Relaxed structures from a DFT study of C on Se's site in free-standing monolayer GaSe

They can include metastable forms and reference structures, such as a clean host or a free molecule. Learned potentials proposed many of the starting structures, and made any amorphous part.

A slab (CGa72Se71, charge -2), relaxed in HSE06:
144
Lattice="22.6561 0 0 -11.328 19.6207 0 0 0 21" pbc="T T F"
Se 0 2.18 8.129
Se 3.771 2.169 8.099
Se 7.55 2.18 8.136
Se 11.328 2.181 8.138
Se 15.107 2.18 8.136
Se 18.885 2.169 8.1
Se 5.652 5.443 8.138
Se 9.437 5.449 8.141
Se 13.22 5.449 8.141
Se 17.005 5.443 8.139
Se -1.876 5.451 8.099
Se 1.877 5.451 8.099
Se -3.774 8.718 8.136
Se 0 8.724 8.13
Se 3.775 8.718 8.135
Se 7.55 8.718 8.14
Se 11.328 8.72 8.144
Se 15.107 8.718 8.141
Se -5.664 11.99 8.138
Se -1.888 11.993 8.131
Se 1.889 11.993 8.13
Se 5.665 11.99 8.137
Se 9.441 11.994 8.14
Se 13.216 11.994 8.141
Se -7.553 15.263 8.136
Se -3.774 15.259 8.131
Se 0 15.261 8.134
Se 3.775 15.259 8.131
Se 7.554 15.263 8.136
Se 11.328 15.275 8.138
Se -9.433 18.541 8.1
Se -5.66 18.529 8.131
Se -1.886 18.53 8.131
Se 1.886 18.53 8.131
Se 5.661 18.529 8.131
Se 9.433 18.54 8.099
Ga 3.753 0.014 9.281
Ga 18.904 0.013 9.282
Ga 5.617 3.242 9.28
Ga 17.039 3.242 9.281
Ga 9.43 3.262 9.289
Ga 13.227 3.262 9.289
Ga -3.728 6.513 9.281
Ga 0 6.514 9.281
Ga 3.729 6.514 9.28
Ga 7.53 6.527 9.286
Ga 11.328 6.534 9.29
Ga 15.127 6.527 9.287
Ga -5.651 9.806 9.289
Ga -1.881 9.803 9.282
Ga 1.882 9.803 9.282
Ga 5.652 9.806 9.288
Ga 9.435 9.814 9.289
Ga 13.222 9.814 9.29
Ga -7.55 13.094 9.289
Ga -3.773 13.082 9.284
Ga 0 13.077 9.282
Ga 3.774 13.082 9.283
Ga 7.55 13.094 9.288
Ga 11.328 13.106 9.287
Ga -9.439 16.405 9.28
Ga -5.667 16.36 9.283
Ga -1.891 16.352 9.283
Ga 1.891 16.352 9.282
Ga 5.667 16.36 9.282
Ga 9.44 16.405 9.28
Ga -3.785 19.619 9.283
Ga 0 19.618 9.284
Ga 3.786 19.619 9.283
Ga -0.001 0.015 9.38
Ga -1.874 3.263 9.38
Ga 1.875 3.263 9.379
Ga 3.74 0.021 11.749
Ga 7.538 0 11.739
Ga 15.119 0 11.738
Ga 18.917 0.021 11.75
Ga 5.573 3.238 11.738
Ga 17.084 3.238 11.739
Ga 9.421 3.26 11.744
Ga 13.236 3.26 11.744
Ga -3.702 6.477 11.739
Ga 0 6.498 11.748
Ga 3.703 6.477 11.738
Ga 7.523 6.523 11.741
Ga 11.328 6.532 11.745
Ga 15.134 6.523 11.742
Ga -5.645 9.799 11.744
Ga -1.88 9.798 11.738
Ga 1.881 9.798 11.737
Ga 5.646 9.799 11.743
Ga 9.433 9.815 11.745
Ga 13.224 9.814 11.745
Ga -7.552 13.102 11.744
Ga -3.774 13.082 11.74
Ga 0 13.076 11.739
Ga 3.774 13.082 11.739
Ga 7.553 13.103 11.743
Ga 11.328 13.114 11.741
Ga -9.457 16.446 11.738
Ga -5.671 16.363 11.738
Ga -1.892 16.353 11.74
Ga 1.893 16.353 11.739
Ga 5.671 16.364 11.738
Ga 9.458 16.446 11.738
Ga 0 19.618 11.74
Ga -0.001 0.38 11.851
Ga -1.559 3.08 11.851
Ga 1.56 3.08 11.85
C 0 2.18 12.536
Se 3.72 2.171 12.901
Se 7.527 2.181 12.879
Se 11.328 2.179 12.888
Se 15.13 2.181 12.879
Se 18.937 2.171 12.901
Se -1.851 5.407 12.9
Se 1.852 5.407 12.9
Se 5.64 5.436 12.877
Se 9.432 5.447 12.889
Se 13.224 5.447 12.89
Se 17.017 5.436 12.878
Se -3.764 8.698 12.878
Se 0 8.721 12.883
Se 3.765 8.698 12.878
Se 7.546 8.715 12.889
Se 11.328 8.72 12.89
Se 15.111 8.715 12.89
Se -5.663 11.991 12.888
Se -1.888 11.99 12.888
Se 1.889 11.99 12.888
Se 5.664 11.991 12.887
Se 9.442 11.999 12.889
Se 13.215 11.999 12.889
Se -7.565 15.282 12.879
Se -3.777 15.26 12.888
Se 0 15.26 12.886
Se 3.777 15.26 12.888
Se 7.566 15.282 12.878
Se 11.328 15.289 12.878
Se -5.663 18.53 12.884
Se -1.888 18.532 12.889
Se 1.889 18.531 12.889
Se 5.663 18.53 12.884
Se -9.46 18.584 12.9
Se 9.46 18.583 12.901

A slab (CGa72Se71, charge +2), relaxed in HSE06:
144
Lattice="22.6561 0 0 -11.328 19.6207 0 0 0 21" pbc="T T F"
Se 0.025 2.057 7.74
Se 18.646 2.079 7.9
Se 9.402 18.387 7.877
Se -9.336 18.449 8.038
Se 5.577 18.455 8.037
Se 15.012 2.181 8.137
Se 16.945 5.512 8.14
Se 11.347 15.192 8.133
Ga 20.673 3.164 8.24
Se 13.167 5.46 8.244
Se 9.425 11.943 8.236
Se 13.224 11.965 8.232
Se -7.513 15.222 8.216
Se 3.737 15.202 8.206
Se 7.521 15.18 8.154
Se -5.655 18.541 8.242
Se 1.836 18.513 8.199
Se 11.244 2.185 8.27
Se 9.381 5.44 8.326
Se -3.762 8.713 8.285
Se 0.007 8.677 8.33
Se 7.514 8.675 8.332
Se 11.303 8.706 8.274
Se 15.093 8.733 8.254
Se 1.878 11.934 8.307
Se 5.633 11.915 8.279
Se -5.651 11.971 8.258
Se -1.882 11.958 8.295
Se -3.768 15.247 8.26
Se -0.018 15.234 8.259
Se -1.924 18.537 8.28
Se 7.42 2.193 8.373
Se 5.596 5.411 8.402
Se -1.879 5.497 8.398
Se 3.727 8.607 8.405
Se 3.501 2.218 8.689
Se 1.813 5.244 8.66
Ga 11.295 19.423 9.008
Ga 7.54 19.454 9.079
Ga 16.882 3.319 9.216
Ga 9.436 16.287 9.225
Ga 5.641 16.308 9.292
Ga 13.222 16.311 9.284
Ga 3.754 19.597 9.279
Ga 13.157 3.272 9.377
Ga 11.292 6.541 9.44
Ga 15.049 6.559 9.382
Ga 18.749 6.555 9.416
Ga 9.424 9.794 9.44
Ga 13.195 9.81 9.415
Ga 16.979 9.813 9.424
Ga 7.539 13.036 9.382
Ga 11.324 13.048 9.361
Ga -3.776 13.073 9.426
Ga 0 13.07 9.443
Ga 3.77 13.055 9.424
Ga 15.106 13.06 9.397
Ga -5.657 16.347 9.396
Ga -1.892 16.344 9.422
Ga 1.879 16.335 9.378
Ga -7.568 19.511 9.423
Ga -0.021 19.614 9.406
Ga 9.375 3.264 9.475
Ga 7.522 6.522 9.518
Ga -1.883 9.803 9.473
Ga 1.881 9.796 9.516
Ga 5.643 9.77 9.492
Ga -3.802 19.606 9.468
Ga 1.309 3.002 9.612
Ga 5.585 3.28 9.612
Ga 3.781 6.475 9.638
Ga 0.069 6.611 9.608
Ga 0.154 0.351 11.381
C 0.391 2.463 11.426
Ga 7.655 19.581 11.518
Ga 15.161 0.008 11.732
Ga 17.033 3.351 11.665
Ga -9.466 16.414 11.744
Ga 5.709 16.39 11.749
Ga 9.517 16.455 11.683
Ga 13.255 3.276 11.834
Ga 15.094 6.553 11.846
Ga 7.587 13.128 11.838
Ga 11.332 13.104 11.819
Ga 1.92 16.368 11.835
Ga 11.36 0.002 11.861
Ga -1.346 3.294 11.901
Ga 9.46 3.268 11.934
Ga 18.841 6.545 11.866
Ga 11.335 6.55 11.897
Ga -5.671 9.82 11.884
Ga -1.876 9.832 11.933
Ga 9.453 9.834 11.898
Ga 13.209 9.827 11.873
Ga -7.565 13.101 11.854
Ga -3.778 13.09 11.882
Ga 0.016 13.101 11.901
Ga 3.809 13.117 11.879
Ga -5.655 16.355 11.858
Ga -1.873 16.355 11.88
Ga -7.521 19.526 11.87
Ga -3.766 19.608 11.927
Ga 7.581 6.558 11.981
Ga 0.044 6.656 12.049
Ga 1.906 9.85 11.977
Ga 5.689 9.843 11.95
Ga 5.724 3.327 12.052
Ga 3.871 6.565 12.084
Se 19.197 2.252 12.434
Ga 1.827 3.233 12.515
Se 9.624 18.769 12.657
Se 5.803 18.624 12.823
Se -9.586 18.679 12.819
Se 15.244 2.187 12.886
Se 11.324 15.333 12.906
Se 7.634 15.381 12.89
Se 11.394 2.177 13.026
Se -1.831 5.389 12.979
Se 13.246 5.44 13.013
Se 17.002 5.407 12.985
Se -3.768 8.692 13.047
Se 11.341 8.733 13.047
Se 15.105 8.714 13.021
Se -5.676 12.004 13.028
Se 9.459 12.039 13.011
Se 13.206 12.02 13.008
Se 5.706 12.057 13.042
Se -7.602 15.323 12.959
Se -3.776 15.269 13.028
Se 0.036 15.292 13.026
Se 3.846 15.329 12.974
Se -1.849 18.533 13.042
Se 1.976 18.564 12.961
Se 3.806 2.097 13.137
Se 7.588 2.155 13.13
Se 9.478 5.449 13.092
Se 7.58 8.754 13.097
Se -1.888 12.013 13.057
Se 1.92 12.048 13.072
Se -5.658 18.506 13.084
Se 5.726 5.472 13.243
Se 0.005 8.798 13.182
Se 3.794 8.769 13.157
Se 1.894 5.504 13.26

A slab (CGa72Se71, charge +2), relaxed in HSE06:
144
Lattice="22.6561 0 0 -11.328 19.6207 0 0 0 21" pbc="T T F"
Se 0.086 2.031 7.627
Se 18.592 2.052 7.783
Se 9.404 18.385 7.859
Se -9.323 18.43 8.023
Se 5.561 18.436 8.024
Se 15.02 2.191 8.147
Ga 20.682 2.982 8.143
Se 11.351 15.186 8.132
Se 17.007 5.534 8.23
Se -7.5 15.202 8.228
Se 3.727 15.184 8.219
Se 7.519 15.175 8.152
Se -5.644 18.529 8.236
Se 1.83 18.505 8.202
Se 11.252 2.188 8.279
Se 9.391 5.446 8.34
Se 13.19 5.468 8.276
Se 11.315 8.71 8.301
Se 15.116 8.727 8.319
Se -5.629 11.935 8.316
Se 5.629 11.912 8.299
Se 9.429 11.942 8.252
Se 13.234 11.958 8.259
Se -3.761 15.223 8.289
Se -0.022 15.212 8.287
Se -1.92 18.527 8.289
Se 7.43 2.194 8.37
Se 5.597 5.424 8.416
Se -3.717 8.634 8.402
Se -0.033 8.604 8.446
Se 7.516 8.682 8.352
Se -1.88 11.911 8.378
Se 1.861 11.903 8.356
Se 3.716 8.61 8.452
Se 3.517 2.221 8.639
Se 1.791 5.278 8.669
Ga 11.311 19.422 8.979
Ga 7.525 19.454 9.043
Ga 16.902 3.305 9.242
Ga 9.437 16.288 9.216
Ga 5.637 16.298 9.291
Ga 13.229 16.302 9.282
Ga 3.75 19.593 9.276
Ga 13.163 3.272 9.395
Se -1.897 4.976 9.415
Ga 15.059 6.554 9.445
Ga 3.766 13.044 9.449
Ga 7.54 13.039 9.393
Ga 15.115 13.049 9.427
Ga 11.328 13.051 9.375
Ga -5.652 16.342 9.407
Ga -1.891 16.338 9.444
Ga 1.876 16.329 9.39
Ga -7.561 19.516 9.4
Ga -0.02 19.612 9.413
Ga 9.38 3.265 9.482
Ga 7.53 6.527 9.532
Ga 11.301 6.544 9.463
Ga 5.646 9.774 9.519
Ga 9.429 9.797 9.46
Ga 13.202 9.811 9.454
Ga 17.002 9.788 9.503
Ga -3.77 13.062 9.481
Ga -0.002 13.059 9.495
Ga -3.8 19.605 9.467
Ga 1.322 3.002 9.557
Ga 5.586 3.277 9.602
Ga -1.884 9.779 9.602
Ga 1.869 9.775 9.582
Ga 3.782 6.469 9.666
Ga 18.655 6.582 9.685
Ga 0.168 6.62 9.821
Ga 0.129 0.436 11.342
C 0.358 2.546 11.342
Ga 18.98 0.032 11.48
Ga -1.406 3.525 11.591
Ga 15.162 0.015 11.729
Ga 17.082 3.334 11.691
Ga -9.475 16.442 11.738
Ga 5.717 16.41 11.746
Ga 9.516 16.483 11.671
Ga 7.591 13.142 11.849
Ga 11.332 13.122 11.833
Ga 1.923 16.378 11.848
Ga -7.532 19.553 11.847
Ga 11.36 0.007 11.868
Ga 9.457 3.271 11.942
Ga 13.26 3.277 11.852
Ga 15.107 6.545 11.912
Ga 11.337 6.553 11.92
Ga 9.455 9.842 11.918
Ga 13.208 9.835 11.911
Ga -7.572 13.12 11.883
Ga -3.781 13.107 11.936
Ga 3.816 13.131 11.903
Ga -5.662 16.372 11.869
Ga -1.875 16.365 11.901
Ga -3.773 19.616 11.926
Ga 5.708 3.33 12.044
Ga 7.584 6.562 11.994
Ga -5.665 9.831 11.969
Ga 5.694 9.85 11.977
Ga 1.906 9.861 12.045
Ga 0.02 13.115 11.951
Ga 3.855 6.557 12.12
Ga 18.852 6.582 12.127
Ga -1.88 9.845 12.064
Ga 0.063 6.684 12.263
Se 19.244 2.312 12.408
Ga 1.773 3.26 12.484
Se 9.617 18.813 12.606
Se -9.61 18.724 12.776
Se 5.821 18.653 12.798
Se 15.252 2.187 12.885
Se 7.64 15.403 12.888
Se 11.318 15.361 12.904
Se 11.391 2.18 13.035
Se 13.237 5.435 13.044
Se 13.199 12.037 13.033
Se 9.46 12.053 13.024
Se 3.856 15.35 12.983
Se -7.615 15.351 12.968
Se -1.855 18.547 13.049
Se 1.979 18.574 12.966
Se 3.767 2.121 13.102
Se 7.575 2.162 13.126
Se -1.818 5.4 13.137
Se 9.476 5.449 13.105
Se 16.972 5.368 13.08
Se 11.337 8.736 13.073
Se 15.096 8.718 13.073
Se 7.585 8.757 13.117
Se -5.689 12.033 13.077
Se -1.886 12.053 13.128
Se 1.935 12.07 13.114
Se 5.714 12.069 13.061
Se -3.785 15.296 13.056
Se 0.04 15.314 13.053
Se -5.676 18.53 13.077
Se 5.731 5.469 13.247
Se -3.785 8.762 13.219
Se 3.806 8.768 13.19
Se 0.024 8.855 13.319
Se 1.928 5.487 13.373

A slab (CGa72Se71, charge +1, net moment 1 μB), relaxed in HSE06:
144
Lattice="22.6561 0 0 -11.328 19.6207 0 0 0 21" pbc="T T F"
Se -0.113 2.156 7.807
Se 18.742 2.183 7.892
Se -1.898 5.56 8.023
Se 9.335 18.432 7.998
Se 5.576 18.49 8.046
Se 15.028 2.185 8.145
Se 16.953 5.483 8.122
Se 7.512 15.191 8.13
Se 11.343 15.209 8.126
Se 13.173 5.454 8.212
Se 0.013 8.719 8.221
Se 11.303 8.705 8.244
Se 15.089 8.731 8.204
Se -3.784 8.758 8.191
Se 5.632 11.922 8.247
Se 9.424 11.95 8.216
Se -5.667 11.997 8.22
Se -1.889 11.996 8.227
Se 13.219 11.975 8.215
Se 3.742 15.224 8.186
Se -7.53 15.252 8.214
Se -3.784 15.27 8.245
Se -0.021 15.254 8.229
Se -9.359 18.495 8.214
Se 1.832 18.523 8.189
Se 11.253 2.187 8.252
Se 9.384 5.438 8.299
Se 3.727 8.608 8.34
Se 7.515 8.675 8.296
Se 1.88 11.955 8.253
Se -1.928 18.546 8.268
Se -5.668 18.55 8.254
Se 7.43 2.193 8.362
Se 5.595 5.408 8.367
Se 3.538 2.223 8.622
Se 1.795 5.223 8.61
Ga 11.236 19.59 8.876
Ga 20.616 3.298 8.993
Ga 18.778 0.031 9.108
Ga 16.959 3.276 9.219
Ga 9.419 16.276 9.221
Ga 15.084 6.543 9.335
Ga 18.868 6.545 9.263
Ga 11.32 13.05 9.344
Ga 5.641 16.342 9.276
Ga 13.202 16.286 9.323
Ga 3.746 19.615 9.282
Ga 11.309 0.002 9.393
Ga 13.177 3.273 9.359
Ga 11.307 6.532 9.407
Ga -0.091 6.567 9.394
Ga -1.887 9.812 9.367
Ga 1.865 9.792 9.437
Ga 5.628 9.761 9.443
Ga 9.424 9.787 9.406
Ga 13.207 9.798 9.377
Ga 16.982 9.814 9.364
Ga 7.53 13.043 9.354
Ga -3.779 13.079 9.383
Ga -0.005 13.076 9.39
Ga 3.763 13.065 9.383
Ga 15.104 13.069 9.375
Ga 1.875 16.347 9.356
Ga -5.664 16.357 9.4
Ga -1.894 16.352 9.401
Ga 9.387 3.265 9.453
Ga 7.515 6.517 9.48
Ga -7.507 19.591 9.482
Ga -3.796 19.615 9.462
Ga 1.33 2.961 9.587
Ga 5.58 3.283 9.585
Ga 3.735 6.464 9.568
C 0.428 2.428 11.406
Ga -1.507 3.242 11.372
Ga 0.214 0.406 11.487
Ga 18.9 0.082 11.553
Ga 15.156 0.012 11.739
Ga 17.134 3.27 11.675
Ga -3.728 6.483 11.723
Ga 5.697 16.393 11.732
Ga 9.508 16.401 11.669
Ga 11.364 0.004 11.848
Ga 13.274 3.271 11.814
Ga 15.13 6.528 11.791
Ga -0.052 6.593 11.846
Ga -5.653 9.791 11.82
Ga -1.881 9.81 11.828
Ga 13.226 9.805 11.835
Ga -7.552 13.083 11.833
Ga -3.772 13.074 11.838
Ga 0.008 13.087 11.847
Ga 3.791 13.103 11.838
Ga 7.577 13.12 11.811
Ga 11.333 13.088 11.803
Ga 1.914 16.365 11.812
Ga 13.2 16.36 11.774
Ga 9.471 3.268 11.91
Ga 11.352 6.538 11.863
Ga 7.574 6.55 11.941
Ga 1.882 9.819 11.895
Ga 5.671 9.827 11.901
Ga 9.452 9.819 11.862
Ga -5.651 16.351 11.861
Ga -1.871 16.351 11.857
Ga -7.47 19.58 11.925
Ga -3.756 19.609 11.922
Ga 5.714 3.323 12.029
Ga 3.842 6.551 12.01
Ga 1.809 3.206 12.505
Se 9.629 18.764 12.507
Se 19.169 2.22 12.666
Se -1.836 5.267 12.814
Se -9.542 18.65 12.802
Se 5.78 18.592 12.837
Se 15.24 2.189 12.874
Se 17.05 5.412 12.884
Se -3.751 8.651 12.931
Se 3.834 15.309 12.944
Se 11.314 15.308 12.921
Se 7.62 15.367 12.882
Se 11.397 2.18 13.007
Se 13.264 5.442 12.979
Se -0.017 8.733 13.046
Se 11.345 8.727 13.008
Se 15.122 8.7 12.971
Se -5.664 11.98 12.982
Se -1.886 11.985 12.992
Se 1.904 12.017 13.012
Se 5.694 12.043 12.997
Se 9.452 12.026 12.979
Se 13.211 12.002 12.976
Se -7.583 15.295 12.973
Se -3.768 15.251 13.002
Se 0.033 15.272 12.992
Se -1.843 18.526 13.027
Se 1.963 18.551 12.952
Se 7.594 2.163 13.106
Se 1.842 5.511 13.119
Se 9.479 5.453 13.056
Se 7.571 8.75 13.053
Se 3.774 8.757 13.091
Se -5.629 18.494 13.102
Se 3.829 2.123 13.19
Se 5.708 5.481 13.193

A slab (CGa72Se71, charge +1, net moment 1 μB), relaxed in HSE06:
144
Lattice="22.6561 0 0 -11.328 19.6207 0 0 0 21" pbc="T T F"
Se -0.077 2.091 7.806
Se 9.378 18.407 7.89
Se 18.744 2.138 7.994
Se -9.344 18.464 8.021
Se 5.586 18.473 8.044
Se 15.025 2.179 8.129
Se 16.958 5.49 8.126
Se 7.521 15.191 8.145
Se 11.34 15.209 8.124
Se 11.255 2.186 8.249
Se -1.875 5.537 8.211
Se 13.175 5.456 8.217
Se -3.77 8.744 8.215
Se 11.306 8.707 8.247
Se 15.095 8.731 8.217
Se 9.425 11.95 8.215
Se -5.656 11.985 8.224
Se -1.88 11.979 8.248
Se 13.221 11.972 8.208
Se -7.52 15.233 8.195
Se -0.014 15.245 8.233
Se 3.744 15.215 8.191
Se -3.769 15.256 8.231
Se -5.654 18.541 8.224
Se 1.841 18.518 8.187
Se 7.434 2.193 8.343
Se 9.386 5.441 8.299
Se 0.018 8.708 8.255
Se 7.517 8.678 8.302
Se 1.884 11.948 8.271
Se 5.635 11.921 8.255
Se -1.919 18.54 8.256
Se 5.598 5.412 8.369
Se 3.73 8.609 8.363
Se 3.539 2.211 8.608
Se 1.811 5.224 8.619
Ga 20.698 3.203 8.878
Ga 11.282 19.472 8.99
Ga 7.531 19.516 9.104
Ga 16.92 3.288 9.218
Ga 9.431 16.317 9.218
Ga 15.076 6.548 9.345
Ga 18.822 6.56 9.322
Ga 11.324 13.061 9.338
Ga 5.646 16.326 9.282
Ga 13.217 16.337 9.265
Ga 3.76 19.604 9.275
Ga 9.383 3.263 9.446
Ga 13.176 3.27 9.355
Ga 11.304 6.537 9.409
Ga -1.879 9.807 9.402
Ga 9.426 9.796 9.41
Ga 13.204 9.808 9.381
Ga 16.986 9.815 9.378
Ga 7.539 13.045 9.361
Ga -3.776 13.078 9.388
Ga 0.002 13.074 9.405
Ga 3.771 13.062 9.396
Ga 15.105 13.069 9.368
Ga -5.659 16.35 9.371
Ga -1.891 16.348 9.395
Ga 1.882 16.341 9.358
Ga -7.572 19.527 9.395
Ga -3.8 19.61 9.44
Ga -0.017 19.617 9.386
Ga 7.517 6.519 9.483
Ga 0 6.593 9.48
Ga 1.876 9.795 9.464
Ga 5.637 9.767 9.456
Ga 1.348 2.942 9.58
Ga 5.581 3.272 9.57
Ga 3.749 6.461 9.585
Ga 0.17 0.344 11.368
C 0.431 2.427 11.399
Ga -1.425 3.254 11.485
Ga 7.636 19.597 11.549
Ga 15.16 0.007 11.731
Ga 17.072 3.304 11.666
Ga -9.464 16.421 11.725
Ga 5.704 16.389 11.739
Ga 9.514 16.473 11.675
Ga 11.359 0.001 11.84
Ga 13.266 3.271 11.812
Ga 15.116 6.541 11.804
Ga 18.885 6.521 11.773
Ga -5.658 9.808 11.836
Ga 13.22 9.822 11.838
Ga -7.56 13.099 11.824
Ga -3.777 13.086 11.843
Ga 7.585 13.13 11.816
Ga 11.334 13.109 11.794
Ga -5.658 16.356 11.832
Ga 1.917 16.365 11.815
Ga -7.53 19.549 11.847
Ga 9.461 3.268 11.904
Ga 11.345 6.545 11.865
Ga 0.01 6.63 11.924
Ga 7.575 6.554 11.944
Ga -1.878 9.821 11.863
Ga 1.892 9.833 11.924
Ga 5.68 9.838 11.913
Ga 9.454 9.832 11.867
Ga 0.012 13.095 11.861
Ga 3.801 13.11 11.851
Ga -1.876 16.354 11.852
Ga -3.768 19.611 11.898
Ga 5.709 3.322 12.012
Ga 3.85 6.557 12.029
Se 19.181 2.227 12.502
Ga 1.795 3.235 12.5
Se 9.623 18.761 12.662
Se -1.832 5.301 12.802
Se 5.78 18.602 12.835
Se -9.571 18.668 12.815
Se 15.234 2.185 12.882
Se 17.03 5.413 12.92
Se -7.597 15.317 12.934
Se 11.326 15.33 12.885
Se 7.631 15.374 12.876
Se 1.963 18.557 12.945
Se 11.392 2.179 12.999
Se 13.256 5.442 12.981
Se -3.758 8.674 12.975
Se 11.346 8.731 13.011
Se 15.116 8.709 12.978
Se -5.67 11.995 12.986
Se -1.889 12.001 13.006
Se 1.91 12.031 13.03
Se 9.46 12.036 12.982
Se 13.21 12.016 12.974
Se 5.702 12.05 13.01
Se -3.777 15.264 12.996
Se 0.03 15.283 12.995
Se 3.835 15.315 12.953
Se -5.659 18.51 13.048
Se -1.853 18.531 13.015
Se 3.807 2.111 13.12
Se 7.585 2.16 13.093
Se 9.478 5.451 13.056
Se -0.011 8.767 13.102
Se 3.785 8.764 13.108
Se 7.577 8.752 13.059
Se 1.868 5.523 13.19
Se 5.715 5.473 13.194

A slab (CGa72Se71), relaxed in HSE06:
144
Lattice="22.6561 0 0 -11.328 19.6207 0 0 0 21" pbc="T T F"
Se -0.105 2.117 7.821
Se 18.759 2.162 7.917
Se 9.366 18.432 7.916
Se -1.886 5.55 8.036
Se -9.35 18.479 8.036
Se 15.039 2.182 8.143
Se 16.966 5.473 8.126
Se 7.523 15.2 8.143
Se 11.337 15.223 8.127
Se 5.603 18.493 8.069
Se 11.259 2.185 8.245
Se 13.179 5.452 8.208
Se -3.777 8.749 8.193
Se 0.018 8.712 8.229
Se 11.306 8.705 8.237
Se 15.095 8.727 8.2
Se 5.636 11.925 8.245
Se -5.66 11.991 8.208
Se -1.882 11.989 8.223
Se 9.425 11.954 8.208
Se 13.219 11.976 8.2
Se -7.526 15.242 8.193
Se 3.749 15.225 8.185
Se -3.772 15.263 8.223
Se -0.012 15.251 8.223
Se -5.66 18.547 8.23
Se 1.845 18.522 8.185
Se 7.432 2.194 8.343
Se 9.385 5.438 8.292
Se 3.73 8.606 8.343
Se 7.516 8.676 8.292
Se 1.886 11.953 8.252
Se -1.919 18.544 8.253
Se 5.59 5.405 8.365
Se 3.524 2.218 8.617
Se 1.797 5.21 8.616
Ga 20.658 3.264 8.998
Ga 11.271 19.524 8.997
Ga 7.537 19.609 9.121
Ga 16.98 3.259 9.223
Ga 9.427 16.343 9.222
Ga -3.771 6.531 9.268
Ga 15.097 6.537 9.329
Ga 11.324 13.072 9.329
Ga 5.652 16.342 9.282
Ga -9.444 16.356 9.268
Ga 3.765 19.612 9.282
Ga 9.384 3.26 9.439
Ga 13.188 3.267 9.351
Ga 11.31 6.532 9.397
Ga -0.078 6.55 9.405
Ga -5.666 9.812 9.356
Ga -1.881 9.804 9.366
Ga 1.869 9.789 9.437
Ga 5.629 9.764 9.439
Ga 9.425 9.796 9.397
Ga 13.211 9.805 9.365
Ga -7.549 13.074 9.356
Ga -3.776 13.078 9.369
Ga 0 13.074 9.384
Ga 3.769 13.067 9.38
Ga 7.537 13.054 9.351
Ga 1.884 16.346 9.35
Ga -5.663 16.355 9.366
Ga -1.892 16.35 9.384
Ga -7.58 19.544 9.405
Ga -3.802 19.611 9.437
Ga -0.013 19.618 9.381
Ga 7.508 6.513 9.471
Ga 1.296 2.926 9.614
Ga 5.562 3.263 9.568
Ga 3.721 6.452 9.568
Ga 0.171 0.361 11.386
Ga -1.487 3.236 11.386
C 0.414 2.417 11.452
Ga 18.965 0.047 11.577
Ga 15.163 0.01 11.737
Ga 17.148 3.259 11.677
Ga -3.719 6.479 11.728
Ga -9.462 16.428 11.728
Ga 5.704 16.394 11.737
Ga 9.511 16.489 11.677
Ga 11.362 0 11.835
Ga 13.28 3.266 11.806
Ga 15.138 6.527 11.785
Ga -5.649 9.797 11.811
Ga -1.879 9.81 11.826
Ga 13.229 9.816 11.822
Ga -7.555 13.097 11.811
Ga -3.774 13.079 11.824
Ga 0.009 13.088 11.841
Ga 3.795 13.107 11.835
Ga 7.583 13.135 11.805
Ga 11.336 13.114 11.785
Ga -5.657 16.355 11.826
Ga -1.875 16.351 11.841
Ga 1.917 16.365 11.807
Ga 9.465 3.263 11.895
Ga 7.57 6.548 11.93
Ga 11.354 6.539 11.852
Ga -0.044 6.585 11.859
Ga 1.884 9.82 11.894
Ga 5.672 9.833 11.895
Ga 9.454 9.83 11.852
Ga -7.533 19.556 11.859
Ga -3.767 19.609 11.894
Ga 5.701 3.312 12.01
Ga 3.833 6.548 12.01
Ga 1.789 3.209 12.517
Se 19.166 2.216 12.667
Se 9.616 18.758 12.667
Se -1.839 5.277 12.828
Se 5.777 18.594 12.83
Se -9.563 18.657 12.828
Se 15.238 2.189 12.873
Se 17.051 5.411 12.881
Se -3.753 8.658 12.927
Se -7.593 15.309 12.927
Se 3.831 15.308 12.944
Se 11.326 15.328 12.88
Se 7.629 15.369 12.872
Se 1.958 18.551 12.944
Se 11.395 2.178 12.992
Se 13.264 5.443 12.967
Se 9.479 5.452 13.041
Se -0.015 8.741 13.046
Se 11.348 8.73 12.993
Se 15.122 8.704 12.958
Se 7.575 8.75 13.041
Se -5.665 11.988 12.967
Se -1.888 11.991 12.981
Se 1.905 12.021 13.007
Se 5.698 12.046 12.991
Se 9.46 12.033 12.967
Se 13.213 12.011 12.958
Se -3.773 15.257 12.982
Se 0.029 15.275 12.979
Se -5.651 18.503 13.046
Se -1.851 18.526 13.007
Se 3.825 2.107 13.145
Se 7.592 2.159 13.087
Se 1.852 5.525 13.144
Se 3.78 8.762 13.086
Se 5.71 5.475 13.179
